Relaxed structures from a DFT study of F on O's site next to a vacancy of Zr in HfZrO4 (Pc)

They can include metastable forms and reference structures, such as a clean host or a free molecule. Learned potentials proposed many of the starting structures, and made any amorphous part.

A periodic cell (FHf24O95Zr23, charge -3), relaxed in r2SCAN:
143
Lattice="-5.2808 -10.1022 5.078 -5.2348 5.0511 -10.1561 5.2962 -5.0511 -10.1561" pbc="T T T"
Zr -0.118 -1.189 -17.76
O -1.32 -4.901 -16.55
O -1.365 0.191 -16.492
O -3.28 -2.881 -15.9
O -0.666 -2.197 -15.93
Hf -2.351 -6.224 -15.167
Hf 0.209 -3.938 -15.174
Hf -2.393 -1.196 -15.218
O -1.35 -4.677 -14.085
O -3.866 -5.305 -13.963
O -3.795 -0.185 -13.981
O -1.159 0.207 -13.969
O -1.979 -7.316 -13.526
O -4.607 -7.976 -13.383
O -4.533 -2.905 -13.411
O 0.709 -2.859 -13.41
O -1.937 -2.097 -13.345
Zr -2.734 -8.877 -12.693
Zr -5.388 -6.236 -12.7
Zr -2.697 -3.931 -12.707
Zr 2.488 -3.917 -12.683
Zr -0.124 -1.191 -12.673
Zr -2.745 1.173 -12.706
O -4.021 -10.294 -11.405
O -1.356 -9.889 -11.401
O -4.02 -5.226 -11.43
O 1.406 -5.193 -11.378
O 3.968 -4.837 -11.429
O -4.008 -0.175 -11.434
O -1.381 0.213 -11.405
O -1.428 -4.763 -11.33
O -3.312 -7.892 -10.864
O 1.908 -2.798 -10.884
O -5.956 -2.188 -10.871
O -3.316 2.197 -10.875
O -5.948 -7.232 -10.838
O -3.348 -2.827 -10.838
O -0.674 -2.167 -10.832
O -0.676 -7.208 -10.4
Hf -5.045 -8.928 -10.164
Hf -2.368 -6.196 -10.165
Hf 2.807 -6.194 -10.207
Hf 0.201 -3.971 -10.239
Hf -5.042 -3.875 -10.165
Hf -2.416 -1.186 -10.162
Hf -5.057 1.183 -10.174
Hf -2.433 -11.278 -10.149
Hf 0.212 -8.901 -10.108
O -3.811 -10.283 -8.887
O -1.191 -9.901 -8.861
O 1.419 -5.279 -8.88
O -3.816 -5.237 -8.895
O -6.435 -4.864 -8.894
O 4.055 -4.87 -8.904
O -3.818 -0.18 -8.916
O -6.447 0.191 -8.93
O -1.179 0.19 -8.88
O -1.19 -4.823 -8.843
O -7.181 -2.172 -8.376
O -4.559 2.177 -8.368
O -1.912 -12.275 -8.346
O -4.569 -7.944 -8.327
O -7.193 -7.209 -8.328
O 3.332 -7.219 -8.319
O -4.551 -2.899 -8.326
O 0.708 -2.901 -8.341
O -1.943 -2.145 -8.308
O 0.705 -8.006 -8.209
O -2.014 -7.141 -8.145
Zr -0.138 -11.286 -7.601
Zr -2.773 -8.913 -7.592
Zr 2.516 -8.933 -7.596
Zr -0.157 -6.261 -7.634
Zr -5.391 -6.231 -7.636
Zr -2.761 -3.876 -7.615
Zr 2.474 -3.889 -7.63
Zr -8.031 -3.843 -7.608
Zr -5.397 -1.172 -7.647
Zr -0.132 -1.212 -7.624
Zr -2.78 1.186 -7.609
O -4.018 -0.21 -6.378
O -4.035 -10.255 -6.33
O 1.248 -10.29 -6.332
O -1.396 -9.912 -6.32
O -9.259 -5.259 -6.341
O 1.237 -5.254 -6.342
O -4.029 -5.241 -6.339
O -6.647 -4.859 -6.338
O -1.388 -4.855 -6.313
O -1.387 0.205 -6.333
O -0.709 -12.28 -5.76
O -5.96 -7.234 -5.791
O -8.633 -2.85 -5.827
O -3.337 -2.872 -5.752
O 1.937 -2.869 -5.785
O -5.968 -2.223 -5.844
O -0.687 -2.193 -5.79
O -3.344 2.222 -5.837
O -3.336 -7.918 -5.727
O -0.682 -7.23 -5.725
Hf 0.203 -13.98 -5.079
Hf -2.46 -11.281 -5.072
Hf -5.091 -8.921 -5.066
Hf 0.205 -8.946 -5.072
Hf -7.702 -6.223 -5.075
Hf -2.43 -6.226 -5.072
Hf -5.091 -3.883 -5.109
Hf 0.192 -3.89 -5.091
Hf -2.45 -1.154 -5.079
O -3.696 -0.035 -3.935
O -3.843 -10.292 -3.807
O -1.219 -9.893 -3.8
O -9.088 -5.237 -3.821
O -3.806 -5.215 -3.812
O -6.423 -4.89 -3.819
O -1.176 -4.864 -3.802
O -1.13 0.15 -3.816
O -7.197 -7.224 -3.267
F -4.564 -2.934 -3.289
O 0.7 -2.886 -3.271
O -1.966 -2.166 -3.25
O -1.965 -12.26 -3.243
O -4.573 -7.932 -3.243
O -1.946 -7.204 -3.233
Zr -2.784 -8.925 -2.541
Zr -0.125 -6.262 -2.547
Zr -5.406 -6.223 -2.525
Zr -2.749 -3.87 -2.506
Zr -0.126 -1.179 -2.538
O -4.039 -10.299 -1.259
O -1.414 -9.913 -1.255
O -4.019 -5.25 -1.274
O -1.392 -4.866 -1.276
O -3.349 -7.919 -0.71
O -5.977 -7.233 -0.706
O -3.328 -2.903 -0.68
O -0.729 -2.196 -0.735
Hf -2.455 -11.278 -0.002
Hf -5.092 -8.932 -0.003
Hf -2.464 -6.221 -0.018
O -3.816 -10.278 1.265
O -3.837 -5.263 1.271
O -4.585 -7.934 1.81
